Relaxed crystal structures

Bi2CoSnO6 (R-3m), relaxed in r2SCAN+U+rVV10:
{"group": "R-3m", "cell": {"a": 5.764, "c": 14.46}, "sites": [["Bi", "6c", 0, 0, 0.2916], ["Co", "3a", 0, 0, 0], ["Sn", "3b", 0, 0, 0.5], ["O", "18h", 0.1525, 0.8475, 0.5961]]}

Bi2CoSnO6 (R3), relaxed in r2SCAN+U+rVV10:
{"group": "R3", "cell": {"a": 5.708, "c": 14.044}, "sites": [["Bi", "3a", 0, 0, 0], ["Bi", "3a", 0, 0, 0.4989], ["Co", "3a", 0, 0, 0.2247], ["Sn", "3a", 0, 0, 0.7188], ["O", "9b", 0.4297, 0.0325, 0.9512], ["O", "9b", 0.98, 0.57, 0.4518]]}

Bi2CoSnO6 (P21/c), relaxed in r2SCAN+U+rVV10:
{"group": "P2_1/c", "cell": {"a": 5.499, "b": 5.871, "c": 9.571, "beta": 124.55}, "sites": [["Bi", "4e", 0.2402, 0.0486, 0.7508], ["Co", "2a", 0, 0, 0], ["Sn", "2d", 0.5, 0, 0.5], ["O", "4e", 0.1362, 0.1834, 0.4512], ["O", "4e", 0.2736, 0.6959, 0.448], ["O", "4e", 0.3657, 0.0361, 0.2504]]}

Bi2CoSnO6 (P21/c), relaxed in r2SCAN+U+rVV10:
{"group": "P2_1/n", "cell": {"a": 11.486, "b": 5.661, "c": 16.165, "beta": 90.16}, "sites": [["Bi", "4e", 0.1251, 0.6953, -0.0145], ["Bi", "4e", 0.3794, 0.2076, -0.0171], ["Bi", "4e", 0.1409, 0.7007, 0.2479], ["Bi", "4e", 0.6189, 0.7877, 0.2543], ["Co", "4e", 0.124, 0.244, 0.1227], ["Co", "4e", 0.6236, 0.2589, 0.1253], ["Sn", "4e", 0.3761, 0.7523, 0.1231], ["Sn", "4e", 0.8762, 0.7571, 0.1253], ["O", "4e", 0.2537, 0.5123, 0.1604], ["O", "4e", 0.2538, 1.0127, 0.1595], ["O", "4e", 0.9689, 0.0555, 0.121], ["O", "4e", 0.0097, 0.5295, 0.097], ["O", "4e", 0.7842, 0.426, 0.1335], ["O", "4e", 0.7182, 0.921, 0.1337], ["O", "4e", 0.4936, 0.0178, 0.0903], ["O", "4e", 0.5168, 0.5401, 0.1046], ["O", "4e", 0.1656, 0.299, -0.0006], ["O", "4e", 0.3237, 0.78, 0.0035], ["O", "4e", 0.0755, 0.3143, 0.253], ["O", "4e", 0.5995, 0.1762, 0.2512]]}

Bi2CoSnO6 (P-1), relaxed in r2SCAN+U+rVV10:
{"group": "P-1", "cell": {"a": 5.633, "b": 6, "c": 8.881, "alpha": 82.52, "beta": 81.13, "gamma": 87.77}, "sites": [["Bi", "2i", 0.7822, 0.0138, 0.3642], ["Bi", "2i", 0.2648, 0.5791, 0.3544], ["Co", "2i", 0.2798, 0.102, 0.0468], ["Sn", "2i", 0.2429, 0.6258, -0.0069], ["O", "2i", 0.1107, 0.8177, 0.1695], ["O", "2i", 0.057, 0.3468, 0.1179], ["O", "2i", 0.6015, 0.0924, 0.1245], ["O", "2i", 0.5489, 0.6081, 0.1143], ["O", "2i", 0.0154, 0.2463, 0.5014], ["O", "2i", 0.5219, 0.21, 0.5386]]}

Bi2CoSnO6 (Pc), relaxed in r2SCAN+U+rVV10:
{"group": "Pc", "cell": {"a": 5.599, "b": 5.74, "c": 16.327, "beta": 89.6}, "sites": [["Bi", "2a", 0, 0.0562, 0.146], ["Bi", "2a", 0.4976, 0.5558, 0.1454], ["Bi", "2a", -0.008, 0.0617, 0.3984], ["Bi", "2a", 0.5022, 0.5597, 0.3989], ["Co", "2a", -0.0034, 0.4984, 0.0091], ["Co", "2a", 0.4978, 0.0104, 0.2591], ["Sn", "2a", 0.4919, 0.0013, 0.0077], ["Sn", "2a", -0.0009, 0.5026, 0.256], ["O", "2a", 0.6763, 0.3142, 0.0158], ["O", "2a", 0.2738, 0.7298, 0.9752], ["O", "2a", 0.2153, 0.223, 0.9754], ["O", "2a", 0.799, 0.8121, 0.012], ["O", "2a", 0.7071, 0.2905, 0.2226], ["O", "2a", 0.3195, 0.6704, 0.263], ["O", "2a", 0.1678, 0.1732, 0.2615], ["O", "2a", 0.7964, 0.7836, 0.2256], ["O", "2a", 0.099, 0.4582, 0.1316], ["O", "2a", 0.4024, 0.9664, 0.1285], ["O", "2a", 0.9181, 0.4628, 0.3765], ["O", "2a", 0.579, 0.9521, 0.3808]]}

Bi2CoSnO6 (C2/c), relaxed in r2SCAN+U+rVV10:
{"group": "C2/c", "cell": {"a": 9.782, "b": 5.664, "c": 9.994, "beta": 108.42}, "sites": [["Bi", "8f", 0.1341, 0.208, 0.1268], ["Co", "4e", 0, 0.2377, 0.75], ["Sn", "4d", 0.25, 0.25, 0.5], ["O", "8f", 0.0838, 0.1779, 0.5796], ["O", "8f", 0.1635, 0.5526, 0.3838], ["O", "8f", 0.3485, 0.541, 0.1693]]}

Bi2CoSnO6 (C2/c), relaxed in r2SCAN+U+rVV10:
{"group": "C2/c", "cell": {"a": 9.764, "b": 5.756, "c": 10.013, "beta": 109.24}, "sites": [["Bi", "8f", 0.133, 0.1963, 0.1338], ["Sn", "4e", 0, 0.2381, 0.75], ["Co", "4d", 0.25, 0.25, 0.5], ["O", "8f", 0.0806, 0.1779, 0.5859], ["O", "8f", 0.1587, 0.5401, 0.3596], ["O", "8f", 0.3552, 0.5375, 0.164]]}

Bi2CoSnO6 (P21/c), relaxed in r2SCAN+U+rVV10:
{"group": "P2_1/n", "cell": {"a": 7.994, "b": 5.665, "c": 14.019, "beta": 124.2}, "sites": [["Bi", "4e", 0.1199, 0.7922, 0.1255], ["Bi", "4e", 0.1458, 0.6958, 0.6218], ["Co", "4e", 0.1234, 0.7439, 0.3745], ["Sn", "4e", 0.127, 0.7369, 0.8755], ["O", "4e", 0.0034, 0.0631, 0.7809], ["O", "4e", 0.0771, 0.4535, 0.2639], ["O", "4e", 0.0783, 0.1776, 0.0832], ["O", "4e", 0.1735, 0.2927, 0.6713], ["O", "4e", 0.1783, 0.4763, 0.4962], ["O", "4e", 0.2435, 0.9527, 0.5221]]}

BiScO3 (P21/c), no spin, relaxed in r2SCAN+U+rVV10:
{"group": "P2_1/n", "cell": {"a": 7.996, "b": 5.772, "c": 14.111, "beta": 124.24}, "sites": [["Bi", "4e", 0.1238, 0.8026, 0.1257], ["Bi", "4e", 0.1433, 0.6804, 0.623], ["Sc", "4e", 0.1236, 0.7508, 0.3756], ["Sc", "4e", 0.1287, 0.7307, 0.8772], ["O", "4e", -0.0044, 0.0654, 0.7775], ["O", "4e", 0.0718, 0.447, 0.2686], ["O", "4e", 0.0809, 0.1738, 0.0825], ["O", "4e", 0.1729, 0.3011, 0.6724], ["O", "4e", 0.1767, 0.4856, 0.4962], ["O", "4e", 0.2302, 0.972, 0.5092]]}

Bi2CoSnO6 (P21), relaxed in r2SCAN+U+rVV10:
{"group": "P2_1", "cell": {"a": 5.5, "b": 7.949, "c": 5.901, "beta": 88.97}, "sites": [["Bi", "2a", 0.9968, 0.28, 0.08], ["Bi", "2a", 0.5027, 0.2633, 0.5349], ["Co", "2a", -0.0034, 0.0075, 0.4917], ["Sn", "2a", 0.4986, 0.0081, 0.0049], ["O", "2a", 0.1143, 0.2559, 0.4605], ["O", "2a", 0.3962, 0.255, 0.9628], ["O", "2a", 0.6632, 0.0517, 0.3113], ["O", "2a", 0.3166, 0.9448, 0.7082], ["O", "2a", 0.1865, 0.9571, 0.1846], ["O", "2a", 0.8171, 0.0289, 0.8236]]}

Bi2CoSnO6 (P21/c), relaxed in r2SCAN+U+rVV10:
{"group": "P2_1/c", "cell": {"a": 8.043, "b": 5.449, "c": 5.801, "beta": 90.7}, "sites": [["Bi", "4e", 0.2196, 0.007, 0.4401], ["Co", "2a", 0, 0, 0], ["Sn", "2b", 0.5, 0, 0], ["O", "4e", 0.0311, 0.1746, 0.684], ["O", "4e", 0.2562, 0.6118, 0.5338], ["O", "4e", 0.4385, 0.1955, 0.7026]]}

La2CoSnO6 (P21/c), relaxed in r2SCAN+U+rVV10:
{"group": "P2_1/c", "cell": {"a": 8.168, "b": 5.576, "c": 5.711, "beta": 90.48}, "sites": [["La", "4e", 0.2228, 0.0138, 0.4499], ["Co", "2a", 0, 0, 0], ["Sn", "2b", 0.5, 0, 0], ["O", "4e", 0.0381, 0.2025, 0.7039], ["O", "4e", 0.2612, 0.5943, 0.525], ["O", "4e", 0.4378, 0.2083, 0.7102]]}

La2CoSnO6 (P21/c), relaxed in r2SCAN+U+rVV10:
{"group": "P2_1/c", "cell": {"a": 5.63, "b": 5.766, "c": 9.777, "beta": 124.97}, "sites": [["La", "4e", 0.2373, 0.0481, 0.7496], ["Co", "2a", 0, 0, 0], ["Sn", "2d", 0.5, 0, 0.5], ["O", "4e", 0.1584, 0.202, 0.4511], ["O", "4e", 0.2488, 0.7085, 0.4483], ["O", "4e", 0.3477, 0.0292, 0.2527]]}

Bi2CoSnO6 (P21/c), relaxed in r2SCAN+U+rVV10:
{"group": "P2_1/c", "cell": {"a": 7.523, "b": 5.325, "c": 13.341, "beta": 98.57}, "sites": [["Bi", "4e", 0.0719, 0.2453, 0.4101], ["Bi", "4e", 0.393, 0.7401, 0.5543], ["Co", "4e", 0.1909, 0.7422, 0.3007], ["Sn", "4e", 0.3226, 0.2402, 0.2163], ["O", "4e", 0.0794, 0.1175, 0.7488], ["O", "4e", 0.1539, 0.623, 0.4415], ["O", "4e", 0.2198, 0.601, 0.657], ["O", "4e", 0.2927, 0.1067, 0.5743], ["O", "4e", 0.3206, 0.0727, 0.3575], ["O", "4e", 0.4352, 0.556, 0.2936]]}

Bi2CoSnO6 (P21/c), relaxed in HSE06+D3:
{"group": "P2_1/c", "cell": {"a": 7.972, "b": 5.398, "c": 5.775, "beta": 90.83}, "sites": [["Bi", "4e", 0.2193, 0.0079, 0.4376], ["Co", "2a", 0, 0, 0], ["Sn", "2b", 0.5, 0, 0], ["O", "4e", 0.0317, 0.1725, 0.6838], ["O", "4e", 0.2557, 0.6134, 0.5331], ["O", "4e", 0.4393, 0.194, 0.7011]]}

Bi2CoSnO6 (P21/c), relaxed in HSE06+D3:
{"group": "P2_1/c", "cell": {"a": 7.477, "b": 5.282, "c": 13.233, "beta": 98.48}, "sites": [["Bi", "4e", 0.0718, 0.2438, 0.4097], ["Bi", "4e", 0.3921, 0.7395, 0.5535], ["Co", "4e", 0.1909, 0.7414, 0.3005], ["Sn", "4e", 0.323, 0.2405, 0.2164], ["O", "4e", 0.0788, 0.1178, 0.7489], ["O", "4e", 0.1544, 0.6212, 0.4416], ["O", "4e", 0.2203, 0.6009, 0.6566], ["O", "4e", 0.2929, 0.1056, 0.5742], ["O", "4e", 0.32, 0.0731, 0.3578], ["O", "4e", 0.4351, 0.5563, 0.2936]]}
